Relaxed structures: KSn2AsF2

In KSn2AsF2 at 2 GPa, every As atom was replaced by N, Sb or Bi. Each began in the structure of KSn2AsF2, and the atoms and the lattice relaxed at 2 GPa within its symmetry.

KSn2NF2 (P-6m2), at 2 GPa, relaxed in PBEsol (Quantum ESPRESSO):
{"group": "P-6m2", "cell": {"a": 3.368, "c": 10.127}, "sites": [["F", "2i", "2/3", "1/3", 0.3375], ["K", "1d", "1/3", "2/3", 0.5], ["N", "1a", 0, 0, 0], ["Sn", "2h", "1/3", "2/3", 0.149]]}

KSn2SbF2 (P-6m2), at 2 GPa, relaxed in PBEsol (Quantum ESPRESSO):
{"group": "P-6m2", "cell": {"a": 3.829, "c": 10.517}, "sites": [["F", "2i", "2/3", "1/3", 0.3488], ["K", "1d", "1/3", "2/3", 0.5], ["Sb", "1a", 0, 0, 0], ["Sn", "2h", "1/3", "2/3", 0.1872]]}

KSn2BiF2 (P-6m2), at 2 GPa, relaxed in PBEsol (Quantum ESPRESSO):
{"group": "P-6m2", "cell": {"a": 3.353, "c": 12.789}, "sites": [["Bi", "1a", 0, 0, 0], ["F", "2i", "2/3", "1/3", 0.3709], ["K", "1d", "1/3", "2/3", 0.5], ["Sn", "2h", "1/3", "2/3", 0.2178]]}
